Relaxed crystal structures

AuAlS2 (I-42d), relaxed in r2SCAN+rVV10:
{"group": "I-42d", "cell": {"a": 5.601, "c": 10.498}, "sites": [["Au", "4a", 0, 0, 0], ["Al", "4b", 0, 0, 0.5], ["S", "8d", 0.2881, 0.25, 0.125]]}

AuAlS2 (Fdd2), relaxed in r2SCAN+rVV10:
{"group": "Fdd2", "cell": {"a": 7.869, "b": 7.842, "c": 10.958}, "sites": [["Au", "8a", 0, 0, 0.08], ["Al", "8a", 0, 0, 0.489], ["S", "16b", 0.2866, -0.0089, 0.1308]]}

Cu2AlS2Cl (I-4m2), relaxed in r2SCAN+rVV10:
{"group": "I-4m2", "cell": {"a": 3.726, "c": 15.939}, "sites": [["Al", "2a", 0, 0, 0], ["S", "4f", 0, 0.5, 0.0818], ["Cu", "4e", 0, 0, 0.342], ["Cl", "2d", 0, 0.5, 0.75]]}
